Relaxed crystal structures

Rb4GeO4 (P21/c), relaxed in r2SCAN:
{"group": "P2_1/c", "cell": {"a": 11.049, "b": 6.769, "c": 10.844, "beta": 112.45}, "sites": [["Rb", "4e", 0.07, 0.0817, 0.2076], ["Rb", "4e", 0.1543, 0.6171, 0.0732], ["Rb", "4e", 0.3758, 0.6754, 0.8925], ["Rb", "4e", 0.4159, 0.1814, 0.7861], ["Ge", "4e", 0.2388, 0.125, 0.9858], ["O", "4e", 0.0877, 0.2266, 0.9756], ["O", "4e", 0.2101, 0.509, 0.3363], ["O", "4e", 0.3111, 0.5304, 0.6286], ["O", "4e", 0.3482, 0.1742, 0.4999]]}

Na4CoO4 (P21/c), relaxed in r2SCAN:
{"group": "P2_1/c", "cell": {"a": 9.536, "b": 5.707, "c": 9.834, "beta": 113.83}, "sites": [["Na", "4e", 0.0726, 0.1031, 0.1791], ["Na", "4e", 0.1736, 0.5959, 0.0948], ["Na", "4e", 0.3692, 0.6807, 0.8861], ["Na", "4e", 0.4605, 0.2418, 0.8019], ["Co", "4e", 0.2528, 0.1587, 0.9918], ["O", "4e", 0.0588, 0.2579, 0.9385], ["O", "4e", 0.2663, 0.4631, 0.3313], ["O", "4e", 0.3017, 0.5435, 0.646], ["O", "4e", 0.3787, 0.0907, 0.5564]]}

Na4FeO4 (P-1), relaxed in r2SCAN:
{"group": "P-1", "cell": {"a": 5.725, "b": 5.715, "c": 8.395, "alpha": 78.09, "beta": 67.09, "gamma": 69.59}, "sites": [["Na", "2i", 0.2187, 0.2364, 0.9821], ["Na", "2i", 0.5832, 0.2723, 0.1638], ["Na", "2i", 0.0374, 0.2912, 0.3653], ["Na", "2i", 0.5199, 0.7771, 0.4329], ["Fe", "2i", 0.1572, 0.7793, 0.2521], ["O", "2i", 0.3042, 0.5306, 0.3843], ["O", "2i", 0.8381, 0.0056, 0.3243], ["O", "2i", 0.366, 0.9736, 0.202], ["O", "2i", 0.1357, 0.597, 0.1102]]}

Na4NiO4 (P-1), relaxed in r2SCAN:
{"group": "P-1", "cell": {"a": 5.682, "b": 5.635, "c": 8.553, "alpha": 80.15, "beta": 71.68, "gamma": 68.22}, "sites": [["Na", "2i", 0.2387, 0.2434, 0.9801], ["Na", "2i", 0.5865, 0.259, 0.1786], ["Na", "2i", 0.0493, 0.2621, 0.3972], ["Na", "2i", 0.5177, 0.7701, 0.4292], ["Ni", "2i", 0.1512, 0.7844, 0.2444], ["O", "2i", 0.2955, 0.5253, 0.3843], ["O", "2i", 0.8319, 0.9821, 0.3583], ["O", "2i", 0.3625, 0.9791, 0.1969], ["O", "2i", 0.1595, 0.6354, 0.0746]]}

Na4CuO4 (P-1), relaxed in r2SCAN:
{"group": "P-1", "cell": {"a": 5.679, "b": 5.652, "c": 8.58, "alpha": 80.2, "beta": 71.46, "gamma": 68.24}, "sites": [["Na", "2i", 0.2342, 0.2402, 0.9847], ["Na", "2i", 0.5869, 0.2608, 0.1778], ["Na", "2i", 0.0505, 0.2594, 0.3959], ["Na", "2i", 0.5209, 0.7688, 0.4274], ["Cu", "2i", 0.1523, 0.7817, 0.2451], ["O", "2i", 0.2941, 0.5238, 0.3874], ["O", "2i", 0.8285, 0.9859, 0.3592], ["O", "2i", 0.369, 0.9737, 0.1966], ["O", "2i", 0.1594, 0.6313, 0.0744]]}

Li4CoO4 (P-1), relaxed in r2SCAN:
{"group": "P-1", "cell": {"a": 5.126, "b": 5.101, "c": 7.628, "alpha": 82.92, "beta": 70.87, "gamma": 68.46}, "sites": [["Li", "2i", 0.2423, 0.2563, 0.9959], ["Li", "2i", 0.6106, 0.2208, 0.2068], ["Li", "2i", 0.0771, 0.2443, 0.4144], ["Li", "2i", 0.5129, 0.7636, 0.4339], ["Co", "2i", 0.1628, 0.779, 0.2308], ["O", "2i", 0.3006, 0.5069, 0.3877], ["O", "2i", 0.8072, -0.0156, 0.3774], ["O", "2i", 0.3838, 0.996, 0.1936], ["O", "2i", 0.1571, 0.6606, 0.0243]]}

Na4CoO4 (Cmcm), relaxed in r2SCAN:
{"group": "Cmcm", "cell": {"a": 8.61, "b": 8.599, "c": 6.642}, "sites": [["Na", "8e", 0.1637, 0, 0], ["Na", "8g", 0.3444, 0.2092, 0.25], ["Co", "4c", 0, 0.3275, 0.25], ["O", "8f", 0, 0.2067, 0.0243], ["O", "8g", 0.1769, 0.4377, 0.25]]}

K4MoO4 (P-1), relaxed in r2SCAN:
{"group": "P-1", "cell": {"a": 6.258, "b": 6.464, "c": 9.465, "alpha": 81.13, "beta": 70.36, "gamma": 74.94}, "sites": [["K", "2i", 0.1998, 0.2102, 0.9761], ["K", "2i", 0.584, 0.2836, 0.1482], ["K", "2i", 0.0153, 0.2796, 0.366], ["K", "2i", 0.5985, 0.7583, 0.414], ["Mo", "2i", 0.1851, 0.7664, 0.2402], ["O", "2i", 0.3141, 0.5567, 0.369], ["O", "2i", 0.9232, 0.9782, 0.2254], ["O", "2i", 0.3633, 0.9613, 0.2339], ["O", "2i", 0.147, 0.568, 0.1308]]}

K4NbO4 (I-4), relaxed in r2SCAN:
{"group": "I-4", "cell": {"a": 9.126, "c": 5.735}, "sites": [["K", "8g", 0.2302, 0.3787, 0.0367], ["Nb", "2a", 0, 0, 0], ["O", "8g", 0.0796, 0.1462, 0.1874]]}

Na4FeO4 (I-4), relaxed in r2SCAN:
{"group": "I-4", "cell": {"a": 7.77, "c": 4.239}, "sites": [["Na", "8g", 0.191, 0.3577, 0.0441], ["Fe", "2a", 0, 0, 0], ["O", "8g", 0.2208, 0.0618, 0.0696]]}

Ag4CoO4 (P42/nmc), relaxed in r2SCAN:
{"group": "P4_2/nmc", "origin": 1, "cell": {"a": 7.808, "c": 5.878}, "sites": [["Ag", "8e", 0.25, 0.25, 0.25], ["Co", "2a", 0, 0, 0], ["O", "8g", 0, 0.1945, 0.1685]]}

Li4CoO4 (Cmcm), relaxed in HSE06:
{"group": "Cmcm", "cell": {"a": 7.763, "b": 7.346, "c": 6.071}, "sites": [["Li", "8e", 0.1601, 0, 0], ["Li", "8g", 0.3515, 0.2267, 0.25], ["Co", "4c", 0, 0.3389, 0.25], ["O", "8f", 0, 0.2031, 0.0038], ["O", "8g", 0.1967, 0.4637, 0.25]]}
